Relaxed surfaces of ScZr3Hf6N12 (P2/m)

Miller indices refer to the conventional cell with roughly a = 10.5 Å, b = 3.2 Å, c = 8.8 Å, beta = 113.0°. A slab's termination, or an adsorbate's site, needn't be the most stable one. Unless it was free, the lattice is the bulk crystal's, which may come from another functional.

A (310) slab with H added as an adsorbate (1 H, 24 Hf, 48 N, 4 Sc and 12 Zr atoms), relaxed in RPBE with the first 44 atoms held:
89
Lattice="8.9693 0 0 -4.2195 13.8514 0 0 0 22.4825" pbc="T T F"
N 6.826 2.021 6.115
N 4.698 8.994 6.187
N 4.575 0.057 6.547
N 2.296 2.354 6.538
N 4.547 4.6 6.535
Hf 4.813 6.884 6.493
Hf 2.699 13.737 6.484
Zr 4.828 2.32 6.572
Zr 2.375 4.618 6.632
N 2.455 6.985 6.559
N 0.204 9.283 6.576
Hf 2.663 9.293 6.609
N 2.441 11.477 6.56
Sc 0.265 11.555 6.645
Hf 2.219 0.095 6.69
N 0.081 0.295 6.672
Hf -0.156 2.495 6.689
N 0.239 4.719 6.67
Zr 0.089 7.099 6.691
N -2.047 7.268 6.698
Hf -2.268 9.489 6.742
N -1.881 11.676 6.718
N 2.617 13.706 8.526
N 4.71 6.826 8.552
N 4.729 2.371 8.714
Hf 4.867 4.603 8.723
N 2.558 9.256 8.733
Hf 2.754 11.537 8.733
N 2.282 0.107 8.778
N -0.006 2.477 8.788
N 2.465 4.724 8.798
Hf 2.599 7.002 8.817
N 0.183 7.084 8.814
N 0.343 11.615 8.842
Zr 4.679 0.085 8.851
Hf -0.057 0.238 8.92
Zr 2.375 2.398 8.889
Zr 0.002 4.738 8.869
Hf 6.774 7.187 8.933
N -2.045 9.436 8.862
Sc 0.269 9.37 8.877
Hf -2.069 11.69 8.903
N 6.901 5.02 9.08
N 4.808 11.893 9.102
N 4.698 4.552 10.882
N 2.597 11.427 10.904
Hf 2.718 9.25 11.041
Zr 2.375 0.188 11.091
Hf 4.809 2.358 11.068
Zr 0.084 2.516 11.128
N 0.187 4.835 11.142
Hf 2.601 4.76 11.059
N 2.583 7.009 11.121
Sc 0.263 7.07 11.099
Zr 0.53 11.702 11.112
N 4.749 0.114 11.207
N 2.48 2.491 11.198
Hf 6.751 4.912 11.24
Hf -2.066 9.433 11.154
N 0.349 9.351 11.167
N -1.933 11.705 11.177
N 0.013 0.214 11.269
N -2.037 7.171 11.252
Hf 4.63 11.832 11.254
N 4.785 9.611 11.433
N 6.888 2.721 11.488
Hf 2.802 6.956 13.233
Hf 4.772 0.091 13.284
N 4.673 2.305 13.315
Hf 2.542 2.567 13.283
N 2.416 4.763 13.27
Sc 0.267 4.897 13.334
N 2.576 9.173 13.296
Zr 0.446 9.331 13.289
Zr -1.848 11.742 13.339
N 0.287 11.737 13.332
Zr 0.116 0.27 13.366
N 7.049 4.942 13.437
Hf -2.132 7.152 13.371
N 0.318 7.155 13.41
N -1.93 9.455 13.436
N 2.44 0.237 13.457
N 0.173 2.552 13.46
Hf 6.827 2.756 13.508
Hf 4.675 9.548 13.488
N 4.956 11.863 13.459
N 4.803 7.445 13.796
N 6.875 0.536 14.046
H 6.914 0.159 15.007

A (310) slab with H added as an adsorbate (1 H, 24 Hf, 48 N, 4 Sc and 12 Zr atoms), relaxed in RPBE with the first 44 atoms held:
89
Lattice="8.9693 0 0 -4.2195 13.8514 0 0 0 22.4825" pbc="T T F"
N 6.826 2.021 6.115
N 4.698 8.994 6.187
N 4.575 0.057 6.547
N 2.296 2.354 6.538
N 4.547 4.6 6.535
Hf 4.813 6.884 6.493
Hf 2.699 13.737 6.484
Zr 4.828 2.32 6.572
Zr 2.375 4.618 6.632
N 2.455 6.985 6.559
N 0.204 9.283 6.576
Hf 2.663 9.293 6.609
N 2.441 11.477 6.56
Sc 0.265 11.555 6.645
Hf 2.219 0.095 6.69
N 0.081 0.295 6.672
Hf -0.156 2.495 6.689
N 0.239 4.719 6.67
Zr 0.089 7.099 6.691
N -2.047 7.268 6.698
Hf -2.268 9.489 6.742
N -1.881 11.676 6.718
N 2.617 13.706 8.526
N 4.71 6.826 8.552
N 4.729 2.371 8.714
Hf 4.867 4.603 8.723
N 2.558 9.256 8.733
Hf 2.754 11.537 8.733
N 2.282 0.107 8.778
N -0.006 2.477 8.788
N 2.465 4.724 8.798
Hf 2.599 7.002 8.817
N 0.183 7.084 8.814
N 0.343 11.615 8.842
Zr 4.679 0.085 8.851
Hf -0.057 0.238 8.92
Zr 2.375 2.398 8.889
Zr 0.002 4.738 8.869
Hf 6.774 7.187 8.933
N -2.045 9.436 8.862
Sc 0.269 9.37 8.877
Hf -2.069 11.69 8.903
N 6.901 5.02 9.08
N 4.808 11.893 9.102
N 4.687 4.562 10.88
N 2.596 11.428 10.898
Hf 2.74 9.26 11.035
Zr 2.375 0.199 11.086
Hf 4.82 2.361 11.063
Zr 0.048 2.511 11.13
N 0.177 4.828 11.147
Hf 2.598 4.753 11.071
N 2.559 7.009 11.092
Sc 0.234 7.071 11.146
Zr 0.524 11.695 11.116
N 4.751 0.12 11.19
N 2.463 2.488 11.201
N -1.982 7.211 11.172
Hf -2.099 9.384 11.205
N 0.347 9.359 11.179
N -1.943 11.714 11.189
N 0.015 0.225 11.265
Hf 6.732 4.972 11.281
Hf 4.63 11.852 11.262
N 4.78 9.617 11.45
N 6.878 2.762 11.455
Hf 2.738 6.947 13.227
N 2.566 9.216 13.244
Hf 4.9 0.097 13.288
N 4.665 2.303 13.301
Hf 2.528 2.502 13.287
N 2.41 4.76 13.251
Zr 0.451 9.336 13.305
N 0.281 11.726 13.317
Zr -1.848 11.845 13.346
N 2.453 0.239 13.442
Zr -0.086 0.285 13.411
N 0.17 2.542 13.435
Sc 0.266 4.887 13.352
N 7.047 4.975 13.427
N 0.482 7.154 13.359
N -1.935 9.434 13.379
Hf 6.789 2.719 13.499
Hf 4.651 9.579 13.512
N 4.951 11.845 13.455
Hf 6.748 7.139 13.711
N 6.888 0.58 13.856
N 4.741 7.479 13.866
H -1.654 7.29 15.514

A (310) slab with S added as an adsorbate (24 Hf, 48 N, 1 S, 4 Sc and 12 Zr atoms), relaxed in RPBE with the first 44 atoms held:
89
Lattice="8.9693 0 0 -4.2195 13.8514 0 0 0 22.4825" pbc="T T F"
N 6.826 2.021 6.115
N 4.698 8.994 6.187
N 4.575 0.057 6.547
N 2.296 2.354 6.538
N 4.547 4.6 6.535
Hf 4.813 6.884 6.493
Hf 2.699 13.737 6.484
Zr 4.828 2.32 6.572
Zr 2.375 4.618 6.632
N 2.455 6.985 6.559
N 0.204 9.283 6.576
Hf 2.663 9.293 6.609
N 2.441 11.477 6.56
Sc 0.265 11.555 6.645
Hf 2.219 0.095 6.69
N 0.081 0.295 6.672
Hf -0.156 2.495 6.689
N 0.239 4.719 6.67
Zr 0.089 7.099 6.691
N -2.047 7.268 6.698
Hf -2.268 9.489 6.742
N -1.881 11.676 6.718
N 2.617 13.706 8.526
N 4.71 6.826 8.552
N 4.729 2.371 8.714
Hf 4.867 4.603 8.723
N 2.558 9.256 8.733
Hf 2.754 11.537 8.733
N 2.282 0.107 8.778
N -0.006 2.477 8.788
N 2.465 4.724 8.798
Hf 2.599 7.002 8.817
N 0.183 7.084 8.814
N 0.343 11.615 8.842
Zr 4.679 0.085 8.851
Hf -0.057 0.238 8.92
Zr 2.375 2.398 8.889
Zr 0.002 4.738 8.869
Hf 6.774 7.187 8.933
N -2.045 9.436 8.862
Sc 0.269 9.37 8.877
Hf -2.069 11.69 8.903
N 6.901 5.02 9.08
N 4.808 11.893 9.102
N 4.686 4.538 10.873
N 2.581 11.405 10.892
Zr 2.367 0.187 11.104
Hf 4.795 2.344 11.081
Zr 0.072 2.507 11.136
Hf 2.589 4.734 11.088
N 0.187 4.822 11.138
N 2.574 7.009 11.116
Sc 0.271 7.08 11.115
Hf 2.773 9.284 11.115
Zr 0.478 11.68 11.146
N 4.72 0.098 11.206
N 0.028 0.255 11.224
N 2.465 2.473 11.213
Hf 6.748 4.882 11.241
N -2.02 7.181 11.222
N 0.369 9.358 11.175
Hf -2.134 9.467 11.202
N -1.948 11.705 11.164
Hf 4.65 11.823 11.277
N 6.874 2.725 11.452
N 4.79 9.649 11.514
Hf 4.861 0.071 13.317
N 4.652 2.296 13.303
Hf 2.509 2.483 13.303
N 2.412 4.777 13.26
Sc 0.26 4.889 13.342
Hf 2.829 6.952 13.25
N 2.585 9.154 13.304
N -1.842 9.361 13.279
Zr 0.415 9.353 13.308
N 0.224 11.714 13.331
N 4.904 12.022 13.323
Zr 8.853 0.252 13.402
N 0.176 2.561 13.412
N 7.052 4.96 13.397
Hf -2.109 7.131 13.355
N 0.293 7.149 13.389
N 2.446 0.231 13.465
Hf 6.775 2.693 13.499
Hf 4.727 9.551 13.725
Zr -1.926 11.803 13.702
N 4.816 7.455 13.801
N 6.856 0.579 13.852
S -2.948 10.668 15.726

A (310) slab with S added as an adsorbate (24 Hf, 48 N, 1 S, 4 Sc and 12 Zr atoms), relaxed in RPBE with the first 44 atoms held:
89
Lattice="8.9693 0 0 -4.2195 13.8514 0 0 0 22.4825" pbc="T T F"
N 6.826 2.021 6.115
N 4.698 8.994 6.187
N 4.575 0.057 6.547
N 2.296 2.354 6.538
N 4.547 4.6 6.535
Hf 4.813 6.884 6.493
Hf 2.699 13.737 6.484
Zr 4.828 2.32 6.572
Zr 2.375 4.618 6.632
N 2.455 6.985 6.559
N 0.204 9.283 6.576
Hf 2.663 9.293 6.609
N 2.441 11.477 6.56
Sc 0.265 11.555 6.645
Hf 2.219 0.095 6.69
N 0.081 0.295 6.672
Hf -0.156 2.495 6.689
N 0.239 4.719 6.67
Zr 0.089 7.099 6.691
N -2.047 7.268 6.698
Hf -2.268 9.489 6.742
N -1.881 11.676 6.718
N 2.617 13.706 8.526
N 4.71 6.826 8.552
N 4.729 2.371 8.714
Hf 4.867 4.603 8.723
N 2.558 9.256 8.733
Hf 2.754 11.537 8.733
N 2.282 0.107 8.778
N -0.006 2.477 8.788
N 2.465 4.724 8.798
Hf 2.599 7.002 8.817
N 0.183 7.084 8.814
N 0.343 11.615 8.842
Zr 4.679 0.085 8.851
Hf -0.057 0.238 8.92
Zr 2.375 2.398 8.889
Zr 0.002 4.738 8.869
Hf 6.774 7.187 8.933
N -2.045 9.436 8.862
Sc 0.269 9.37 8.877
Hf -2.069 11.69 8.903
N 6.901 5.02 9.08
N 4.808 11.893 9.102
N 4.691 4.541 10.874
N 2.601 11.418 10.892
Zr 2.38 0.165 11.1
Hf 4.805 2.366 11.083
Zr 0.081 2.497 11.141
N 0.195 4.818 11.147
Hf 2.587 4.75 11.093
N 2.55 6.996 11.123
Sc 0.254 7.102 11.136
Hf 2.689 9.281 11.093
Zr 0.494 11.651 11.146
N 4.736 0.123 11.155
N 2.47 2.474 11.216
Hf 6.761 4.886 11.246
N -2.02 7.171 11.233
N 0.335 9.371 11.19
Hf -2.056 9.461 11.2
N -1.929 11.705 11.186
N 0.049 0.207 11.295
Hf 4.665 11.821 11.279
N 4.768 9.621 11.44
N 6.89 2.722 11.45
N 0.343 11.847 13.184
Hf 4.918 0.089 13.282
N 4.679 2.304 13.293
Hf 2.536 2.482 13.302
N 2.408 4.759 13.264
Sc 0.259 4.892 13.347
Hf 2.784 6.947 13.258
N 2.553 9.161 13.289
N -2.03 9.347 13.286
Zr -0.054 0.242 13.438
N 0.19 2.52 13.433
N 7.061 4.948 13.407
Hf 6.793 7.133 13.371
N 0.315 7.169 13.437
N 2.491 0.213 13.472
Hf 6.819 2.686 13.498
Hf 4.695 9.548 13.501
N 5.018 11.833 13.469
Zr 0.425 9.346 13.578
Zr -1.762 11.775 13.669
N 6.915 0.563 13.846
N 4.772 7.423 13.792
S -0.654 10.489 15.636

A (310) slab with S added as an adsorbate (24 Hf, 48 N, 1 S, 4 Sc and 12 Zr atoms), relaxed in RPBE with the first 44 atoms held:
89
Lattice="8.9693 0 0 -4.2195 13.8514 0 0 0 22.4825" pbc="T T F"
N 6.826 2.021 6.115
N 4.698 8.994 6.187
N 4.575 0.057 6.547
N 2.296 2.354 6.538
N 4.547 4.6 6.535
Hf 4.813 6.884 6.493
Hf 2.699 13.737 6.484
Zr 4.828 2.32 6.572
Zr 2.375 4.618 6.632
N 2.455 6.985 6.559
N 0.204 9.283 6.576
Hf 2.663 9.293 6.609
N 2.441 11.477 6.56
Sc 0.265 11.555 6.645
Hf 2.219 0.095 6.69
N 0.081 0.295 6.672
Hf -0.156 2.495 6.689
N 0.239 4.719 6.67
Zr 0.089 7.099 6.691
N -2.047 7.268 6.698
Hf -2.268 9.489 6.742
N -1.881 11.676 6.718
N 2.617 13.706 8.526
N 4.71 6.826 8.552
N 4.729 2.371 8.714
Hf 4.867 4.603 8.723
N 2.558 9.256 8.733
Hf 2.754 11.537 8.733
N 2.282 0.107 8.778
N -0.006 2.477 8.788
N 2.465 4.724 8.798
Hf 2.599 7.002 8.817
N 0.183 7.084 8.814
N 0.343 11.615 8.842
Zr 4.679 0.085 8.851
Hf -0.057 0.238 8.92
Zr 2.375 2.398 8.889
Zr 0.002 4.738 8.869
Hf 6.774 7.187 8.933
N -2.045 9.436 8.862
Sc 0.269 9.37 8.877
Hf -2.069 11.69 8.903
N 6.901 5.02 9.08
N 4.808 11.893 9.102
N 4.697 4.555 10.876
N 2.47 7.015 10.95
N 2.605 11.368 10.896
Zr 2.379 0.208 11.083
Hf 4.811 2.361 11.069
Zr 0.086 2.532 11.148
Hf 2.746 9.185 11.148
Zr 0.545 11.679 11.134
N 4.76 0.111 11.192
N 2.469 2.517 11.209
N 0.213 4.824 11.162
Hf 2.61 4.85 11.178
Sc 0.275 7.068 11.151
N -2.061 7.194 11.216
Hf -2.096 9.435 11.185
N 0.356 9.358 11.207
N -1.939 11.717 11.185
N 0.03 0.22 11.28
Hf 6.755 4.903 11.25
Hf 4.629 11.834 11.27
N 6.893 2.741 11.459
N 4.79 9.604 11.494
N 2.444 4.757 13.249
Hf 4.916 0.101 13.291
N 4.677 2.299 13.3
Hf 2.542 2.505 13.305
N 0.092 7.195 13.31
N 2.59 9.079 13.282
N 0.296 11.742 13.305
N 2.458 0.248 13.439
Zr -0.071 0.277 13.421
N 0.187 2.546 13.44
N 7.056 4.962 13.415
Hf -2.12 7.125 13.385
Zr 0.423 9.283 13.356
N -1.909 9.503 13.382
Zr -1.83 11.844 13.351
Hf 6.813 2.713 13.504
Sc 0.285 4.949 13.475
N 4.961 11.862 13.452
Hf 4.704 9.562 13.563
N 6.902 0.575 13.855
Hf 2.868 6.908 13.89
N 4.884 7.529 14.028
S 1.846 6.723 15.969

A (310) slab (24 Hf, 48 N, 4 Sc and 12 Zr atoms), relaxed in RPBE with the first 44 atoms held:
88
Lattice="8.9693 0 0 -4.2195 13.8514 0 0 0 22.4825" pbc="T T F"
N 6.826 2.021 6.115
N 4.698 8.994 6.187
N 4.575 0.057 6.547
N 2.296 2.354 6.538
N 4.547 4.6 6.535
Hf 4.813 6.884 6.493
Hf 2.699 13.737 6.484
Zr 4.828 2.32 6.572
Zr 2.375 4.618 6.632
N 2.455 6.985 6.559
N 0.204 9.283 6.576
Hf 2.663 9.293 6.609
N 2.441 11.477 6.56
Sc 0.265 11.555 6.645
Hf 2.219 0.095 6.69
N 0.081 0.295 6.672
Hf -0.156 2.495 6.689
N 0.239 4.719 6.67
Zr 0.089 7.099 6.691
N -2.047 7.268 6.698
Hf -2.268 9.489 6.742
N -1.881 11.676 6.718
N 2.617 13.706 8.526
N 4.71 6.826 8.552
N 4.729 2.371 8.714
Hf 4.867 4.603 8.723
N 2.558 9.256 8.733
Hf 2.754 11.537 8.733
N 2.282 0.107 8.778
N -0.006 2.477 8.788
N 2.465 4.724 8.798
Hf 2.599 7.002 8.817
N 0.183 7.084 8.814
N 0.343 11.615 8.842
Zr 4.679 0.085 8.851
Hf -0.057 0.238 8.92
Zr 2.375 2.398 8.889
Zr 0.002 4.738 8.869
Hf 6.774 7.187 8.933
N -2.045 9.436 8.862
Sc 0.269 9.37 8.877
Hf -2.069 11.69 8.903
N 6.901 5.02 9.08
N 4.808 11.893 9.102
N 4.691 4.548 10.879
N 2.598 11.42 10.901
Hf 2.727 9.252 11.048
Zr 2.376 0.191 11.094
Hf 4.808 2.35 11.063
Zr 0.069 2.506 11.13
Hf 2.598 4.749 11.079
N 0.188 4.825 11.141
N 2.575 7.005 11.12
Sc 0.262 7.07 11.106
Zr 0.53 11.7 11.115
N 4.753 0.111 11.194
N 2.468 2.481 11.205
Hf 6.746 4.903 11.248
N -2.03 7.183 11.248
Hf -2.069 9.44 11.163
N 0.349 9.356 11.173
N -1.935 11.717 11.182
N 0.021 0.218 11.268
Hf 4.631 11.839 11.259
N 4.79 9.614 11.434
N 6.883 2.733 11.455
Hf 2.8 6.95 13.24
Hf 4.904 0.093 13.293
N 4.668 2.294 13.31
Hf 2.531 2.494 13.292
N 2.411 4.765 13.265
Sc 0.265 4.885 13.338
N 2.578 9.172 13.28
Zr 0.441 9.341 13.293
N 0.29 11.723 13.315
Zr -1.845 11.824 13.349
N 2.453 0.237 13.447
Zr -0.078 0.271 13.411
N 0.175 2.531 13.436
N 7.057 4.963 13.42
Hf -2.134 7.146 13.373
N 0.324 7.157 13.408
N -1.925 9.455 13.419
N 4.953 11.841 13.448
Hf 6.8 2.703 13.498
Hf 4.686 9.558 13.492
N 4.801 7.448 13.8
N 6.893 0.568 13.866
